Relaxed structures: P63mc GaN(11-20) on I-42d CuBSe2(101)

2 cells of GaN(11-20) on 2 of CuBSe2(101), with [0001] along [010]; the film is strained by +1.8% and −0.3% in the plane and −0.2% along its normal. The learned potential PET-MAD placed the film on the substrate, for up to three pairs of terminations. DFT then relaxed up to 6 Å on each side of the interface, with the rest of the substrate held and the rest of the film rigid, and the same atoms of each slab alone.

The interface (16 B, 16 Cu, 48 Ga, 48 N and 32 Se atoms), relaxed in r2SCAN+rVV10:
160
Lattice="5.2733 0 0 0 10.9908 0 0 0 50.4" pbc="T T F"
Se 3.919 0.525 7.034
Se 1.282 6.02 7.034
Se 3.727 3.812 7.732
Se 1.09 9.307 7.732
B 2.926 1.992 7.917
B 0.29 7.487 7.917
B 2.629 5.412 8.452
B 5.266 10.907 8.452
Se 1.237 1.632 8.847
Se 3.874 7.128 8.847
Cu 5.215 3.471 9.58
Cu 2.579 8.966 9.58
Se 1.568 5.069 10.206
Se 4.205 10.565 10.206
Cu 2.64 1.29 10.739
Cu 0.004 6.785 10.739
Se 3.953 3.096 11.555
Se 1.316 8.592 11.555
B 2.634 4.658 11.931
B 5.271 10.153 11.931
Se 1.075 0.86 12.498
Se 3.712 6.356 12.498
B 0 2.55 13.077
B 2.637 8.046 13.077
Se 1.318 4.124 13.441
Se 3.955 9.619 13.441
Cu 2.637 0.435 14.233
Cu 0 5.931 14.233
Se 4.198 2.125 14.812
Se 1.562 7.621 14.812
Cu 2.637 3.815 15.39
Cu 0 9.311 15.39
Se 1.318 0.127 16.182
Se 3.955 5.622 16.182
B 0 1.7 16.547
B 2.637 7.196 16.547
Se 1.075 3.39 17.125
Se 3.712 8.886 17.125
B 0 5.08 17.703
B 2.637 10.576 17.703
Se 3.955 1.159 18.068
Se 1.318 6.654 18.068
Cu 2.637 2.965 18.86
Cu 0 8.461 18.86
Se 4.199 4.666 19.411
Se 1.563 10.146 19.466
Cu 2.607 6.311 20.024
Cu 5.179 0.767 20.069
Se 1.26 2.602 20.706
Se 3.93 8.122 20.778
B 5.264 4.18 21.128
B 2.62 9.689 21.221
Se 1.12 5.825 21.788
Se 3.661 0.402 21.854
B 2.564 2.22 22.229
B 5.181 7.423 22.281
Se 3.87 3.748 22.556
Se 1.222 9.152 22.733
Cu 0.055 0.225 23.54
Se 4.078 6.859 23.892
Se 1.741 1.821 24.064
Cu 1.83 5.886 24.101
Cu 2.909 8.802 24.311
Cu 4.932 2.83 24.521
N 3.842 3.714 25.927
N 1.215 5.466 25.893
Ga 4.575 5.486 25.942
Ga 1.916 3.682 25.953
Ga 4.327 0.052 26.134
N 3.553 9.338 26.064
N 0.881 0.033 26.152
Ga 1.671 9.383 26.223
N 1.117 2.836 27.537
Ga 4.427 2.85 27.534
Ga 1.809 6.422 27.456
N 3.771 6.45 27.461
Ga 4.355 8.284 27.496
Ga 1.699 1.015 27.575
N 3.653 1.058 27.591
N 1.04 8.221 27.564
Ga 4.373 0.06 29.137
Ga 1.786 3.742 29.124
N 3.751 3.75 29.127
N 1.121 5.565 29.091
Ga 4.425 5.571 29.099
Ga 1.738 9.209 29.145
N 3.71 9.212 29.108
N 1.068 0.051 29.158
Ga 1.757 0.986 30.714
N 3.724 0.99 30.708
N 1.099 2.816 30.697
Ga 4.404 2.82 30.7
Ga 1.766 6.468 30.689
N 3.737 6.476 30.684
N 1.086 8.294 30.713
Ga 4.391 8.306 30.699
N 1.095 0.065 32.283
Ga 4.398 0.066 32.282
Ga 1.761 3.729 32.283
N 3.731 3.73 32.282
N 1.095 5.561 32.283
Ga 4.398 5.562 32.282
Ga 1.761 9.225 32.283
N 3.731 9.226 32.282
Ga 1.761 0.982 33.871
N 3.731 0.982 33.869
N 1.095 2.813 33.871
Ga 4.398 2.814 33.869
Ga 1.761 6.477 33.871
N 3.731 6.478 33.869
N 1.095 8.309 33.871
Ga 4.398 8.309 33.869
N 1.095 0.065 35.458
Ga 4.398 0.066 35.456
Ga 1.761 3.729 35.458
N 3.731 3.73 35.456
N 1.095 5.561 35.458
Ga 4.398 5.562 35.456
Ga 1.761 9.225 35.458
N 3.731 9.226 35.456
Ga 1.761 0.982 37.045
N 3.731 0.982 37.043
N 1.095 2.813 37.045
Ga 4.398 2.814 37.043
Ga 1.761 6.477 37.045
N 3.731 6.478 37.043
N 1.095 8.309 37.045
Ga 4.398 8.309 37.043
N 1.095 0.065 38.633
Ga 4.398 0.066 38.631
Ga 1.761 3.729 38.633
N 3.731 3.73 38.631
N 1.095 5.561 38.633
Ga 4.398 5.562 38.631
Ga 1.761 9.225 38.633
N 3.731 9.226 38.631
Ga 1.767 0.989 40.193
N 3.739 0.972 40.22
N 1.102 2.822 40.22
Ga 4.403 2.807 40.192
Ga 1.767 6.484 40.193
N 3.739 6.467 40.22
N 1.102 8.317 40.22
Ga 4.403 8.302 40.192
Ga 4.397 0.045 41.845
N 1.09 0.066 41.807
Ga 1.759 3.749 41.844
N 3.727 3.729 41.808
Ga 4.397 5.541 41.845
N 1.09 5.561 41.807
Ga 1.759 9.244 41.844
N 3.727 9.224 41.808
Ga 1.889 1.175 43.156
Ga 4.527 2.619 43.156
Ga 1.889 6.671 43.156
Ga 4.527 8.114 43.156
N 3.702 0.975 43.376
N 1.065 2.82 43.376
N 3.702 6.47 43.376
N 1.065 8.315 43.376

The strained slab of P63mc GaN(11-20) alone (48 Ga and 48 N atoms), relaxed in r2SCAN+rVV10:
96
Lattice="5.2733 0 0 0 10.9908 0 0 0 30.72" pbc="T T F"
N 1.056 0.062 6.653
N 3.692 3.723 6.652
N 1.056 5.558 6.653
N 3.692 9.218 6.652
Ga 1.878 3.912 6.862
Ga 4.515 5.369 6.862
Ga 1.879 9.408 6.862
Ga 4.515 10.864 6.861
Ga 1.747 0.994 8.18
N 3.713 0.981 8.217
N 1.076 2.805 8.217
Ga 4.384 2.792 8.179
Ga 1.747 6.49 8.179
N 3.712 6.476 8.217
N 1.076 8.301 8.217
Ga 4.383 8.287 8.179
N 1.088 0.068 9.81
Ga 4.389 0.055 9.828
Ga 1.753 3.73 9.828
N 3.724 3.717 9.809
N 1.088 5.564 9.81
Ga 4.39 5.551 9.828
Ga 1.753 9.226 9.828
N 3.725 9.212 9.809
Ga 1.749 0.976 11.391
N 3.719 0.98 11.396
N 1.082 2.806 11.397
Ga 4.386 2.81 11.39
Ga 1.749 6.472 11.391
N 3.719 6.475 11.396
N 1.083 8.302 11.396
Ga 4.386 8.305 11.39
N 1.084 0.061 12.977
Ga 4.388 0.062 12.976
Ga 1.75 3.725 12.977
N 3.721 3.725 12.976
N 1.084 5.556 12.977
Ga 4.388 5.557 12.976
Ga 1.75 9.22 12.977
N 3.721 9.221 12.976
Ga 1.75 0.977 14.565
N 3.721 0.978 14.563
N 1.084 2.808 14.565
Ga 4.388 2.809 14.563
Ga 1.75 6.472 14.565
N 3.721 6.473 14.563
N 1.084 8.304 14.565
Ga 4.388 8.305 14.563
N 1.084 0.061 16.152
Ga 4.388 0.062 16.15
Ga 1.75 3.725 16.152
N 3.721 3.725 16.15
N 1.084 5.556 16.152
Ga 4.388 5.557 16.15
Ga 1.75 9.22 16.152
N 3.721 9.221 16.15
Ga 1.75 0.977 17.739
N 3.721 0.978 17.738
N 1.084 2.808 17.739
Ga 4.388 2.809 17.738
Ga 1.75 6.472 17.739
N 3.721 6.473 17.738
N 1.084 8.304 17.739
Ga 4.388 8.305 17.738
N 1.084 0.061 19.327
Ga 4.388 0.062 19.325
Ga 1.75 3.725 19.327
N 3.721 3.725 19.325
N 1.084 5.556 19.327
Ga 4.388 5.557 19.325
Ga 1.75 9.22 19.327
N 3.721 9.221 19.325
Ga 1.757 0.984 20.887
N 3.729 0.967 20.914
N 1.091 2.817 20.915
Ga 4.393 2.802 20.887
Ga 1.757 6.479 20.887
N 3.729 6.463 20.914
N 1.091 8.312 20.915
Ga 4.393 8.297 20.887
Ga 4.387 0.041 22.539
N 1.08 0.061 22.502
Ga 1.749 3.744 22.539
N 3.717 3.724 22.502
Ga 4.387 5.536 22.539
N 1.08 5.556 22.502
Ga 1.749 9.24 22.539
N 3.717 9.219 22.502
Ga 4.517 2.614 23.85
Ga 4.517 8.11 23.85
Ga 1.879 1.171 23.85
Ga 1.879 6.666 23.85
N 3.692 0.97 24.07
N 1.055 2.815 24.07
N 3.692 6.465 24.07
N 1.055 8.311 24.07

The interface (16 B, 16 Cu, 48 Ga, 48 N and 32 Se atoms), relaxed in r2SCAN+rVV10:
160
Lattice="5.2733 0 0 0 10.9908 0 0 0 50.4" pbc="T T F"
Se 1.959 2.655 7.01
Se 4.596 8.151 7.01
Cu 0.083 1.523 7.28
Cu 2.72 7.018 7.28
Cu 0.25 3.924 8.062
Cu 2.887 9.419 8.062
Se 3.881 0.511 8.611
Se 1.244 6.006 8.611
B 2.577 2.156 8.91
B 5.213 7.652 8.91
Se 3.709 3.82 9.539
Se 1.072 9.315 9.539
B 0.003 0.025 10.108
B 2.639 5.52 10.108
Se 1.303 1.599 10.475
Se 3.94 7.095 10.475
Cu 5.271 3.41 11.265
Cu 2.634 8.906 11.265
Se 1.562 5.089 11.84
Se 4.199 10.585 11.84
Cu 2.637 1.285 12.414
Cu 0 6.781 12.414
Se 3.955 3.092 13.206
Se 1.318 8.588 13.206
B 2.637 4.666 13.571
B 0 10.161 13.571
Se 1.075 0.86 14.149
Se 3.712 6.356 14.149
B 0 2.55 14.728
B 2.637 8.046 14.728
Se 1.318 4.124 15.093
Se 3.955 9.619 15.093
Cu 2.637 0.435 15.884
Cu 0 5.931 15.884
Se 4.198 2.125 16.463
Se 1.562 7.621 16.463
Cu 2.637 3.815 17.041
Cu 0 9.311 17.041
Se 1.318 0.127 17.833
Se 3.955 5.622 17.833
B 0 1.7 18.198
B 2.637 7.196 18.198
Se 1.075 3.39 18.776
Se 3.712 8.886 18.776
B 2.634 10.574 19.317
B 5.265 5.103 19.352
Se 3.898 1.192 19.66
Se 1.325 6.65 19.774
Cu 5.187 8.41 20.614
Cu 2.55 2.957 20.673
Se 4.114 4.757 21.02
Se 1.599 10.082 21.028
Cu 5.262 0.654 21.442
Cu 2.599 6.455 21.934
Se 0.967 2.565 22.377
Se 4.027 8.32 22.708
B 2.741 9.945 22.722
B 5.145 4.328 22.784
B 2.794 2.358 22.939
Se 3.766 0.626 23.242
Se 0.812 5.925 23.478
Se 3.471 3.938 23.907
B 0.001 8.48 24.45
Se 1.593 9.63 24.384
N 5.024 8.156 25.81
Ga 0.697 6.252 25.949
N 2.671 0.96 26.085
Ga 3.488 2.634 26.134
N 0.074 2.69 26.052
N 2.535 6.404 26.081
Ga 3.105 8.129 26.07
Ga 0.847 1.045 26.214
N 5.237 5.443 27.518
Ga 3.276 5.473 27.548
Ga 0.62 9.119 27.529
N 5.264 10.914 27.549
Ga 3.302 10.973 27.549
Ga 0.706 3.617 27.556
N 2.662 3.657 27.585
N 2.579 9.151 27.589
Ga 0.657 6.356 29.118
N 5.239 8.185 29.095
Ga 0.672 0.87 29.168
N 2.639 0.874 29.177
N 0.008 2.701 29.168
Ga 3.311 2.709 29.16
N 2.617 6.368 29.172
Ga 3.264 8.188 29.154
Ga 0.663 3.619 30.735
N 2.63 3.621 30.74
Ga 3.292 5.446 30.731
N 5.263 5.452 30.714
Ga 0.649 9.1 30.713
N 2.618 9.11 30.732
Ga 3.292 10.941 30.734
N 5.262 10.927 30.73
Ga 0.654 0.864 32.312
N 2.625 0.865 32.31
Ga 3.292 2.697 32.31
N 5.262 2.696 32.312
Ga 0.654 6.359 32.312
N 2.625 6.36 32.31
Ga 3.292 8.192 32.31
N 5.262 8.191 32.312
Ga 0.654 3.612 33.899
N 2.625 3.613 33.898
Ga 3.292 5.444 33.898
N 5.262 5.443 33.899
Ga 0.654 9.107 33.899
N 2.625 9.108 33.898
Ga 3.292 10.94 33.898
N 5.262 10.939 33.899
Ga 0.654 0.864 35.487
N 2.625 0.865 35.485
Ga 3.292 2.697 35.485
N 5.262 2.696 35.487
Ga 0.654 6.359 35.487
N 2.625 6.36 35.485
Ga 3.292 8.192 35.485
N 5.262 8.191 35.487
Ga 0.654 3.612 37.074
N 2.625 3.613 37.072
Ga 3.292 5.444 37.072
N 5.262 5.443 37.074
Ga 0.654 9.107 37.074
N 2.625 9.108 37.072
Ga 3.292 10.94 37.072
N 5.262 10.939 37.074
Ga 0.654 0.864 38.661
N 2.625 0.865 38.659
Ga 3.292 2.697 38.66
N 5.262 2.696 38.661
Ga 0.654 6.359 38.661
N 2.625 6.36 38.659
Ga 3.292 8.192 38.66
N 5.262 8.191 38.661
Ga 0.661 3.619 40.222
N 2.633 3.602 40.249
Ga 3.297 5.437 40.221
N 5.269 5.452 40.249
Ga 0.661 9.114 40.222
N 2.633 9.098 40.249
Ga 3.297 10.932 40.221
N 5.269 10.947 40.249
N 2.62 0.863 41.836
N 5.257 2.696 41.836
N 2.62 6.359 41.836
N 5.257 8.191 41.836
Ga 0.653 0.884 41.873
Ga 3.291 2.676 41.874
Ga 0.653 6.379 41.873
Ga 3.291 8.171 41.874
Ga 0.783 3.805 43.185
Ga 3.42 5.249 43.184
Ga 0.783 9.301 43.185
Ga 3.42 10.745 43.184
N 2.596 3.605 43.405
N 5.232 5.45 43.405
N 2.596 9.1 43.405
N 5.232 10.946 43.405
